Relaxed surfaces of Sr2RhO4 (I41/acd)

Miller indices refer to the conventional cell with roughly a = 5.5 Å, c = 25.9 Å. A slab's termination, or an adsorbate's site, needn't be the most stable one. Unless it was free, the lattice is the bulk crystal's, which may come from another functional.

A (001) slab with OH added as an adsorbate (HO17Rh4Sr8, net moment 4.6 μB), relaxed in RPBE with the first 18 atoms held:
30
Lattice="5.5426 0 0 0 5.5426 0 0 0 26.2032" pbc="T T F"
O 0 1.386 6.457
O 2.771 4.157 6.457
Sr 2.771 1.386 6.619
Sr 0 4.157 6.619
O 1.711 0.325 8.533
Rh 0 1.386 8.533
O 3.832 2.446 8.533
O 1.061 3.096 8.533
Rh 2.771 4.157 8.533
O 4.482 5.218 8.533
Sr 2.771 1.386 10.514
Sr 0 4.157 10.514
O 0 1.386 10.648
O 2.771 4.157 10.648
O 2.771 1.386 13.055
O 0 4.157 13.055
Sr 0 1.386 13.189
Sr 2.771 4.157 13.189
O 1.069 2.452 15.011
Rh 2.781 1.438 15.17
O 3.851 3.142 15.167
Rh 0.059 4.155 15.168
O 1.762 5.23 15.177
O 4.513 0.35 15.274
O 2.633 1.58 17.105
O 0.174 4.024 17.103
Sr 0.02 1.395 17.278
Sr 2.957 4.328 17.266
O 4.261 0.102 18.981
H 3.882 0.465 19.795
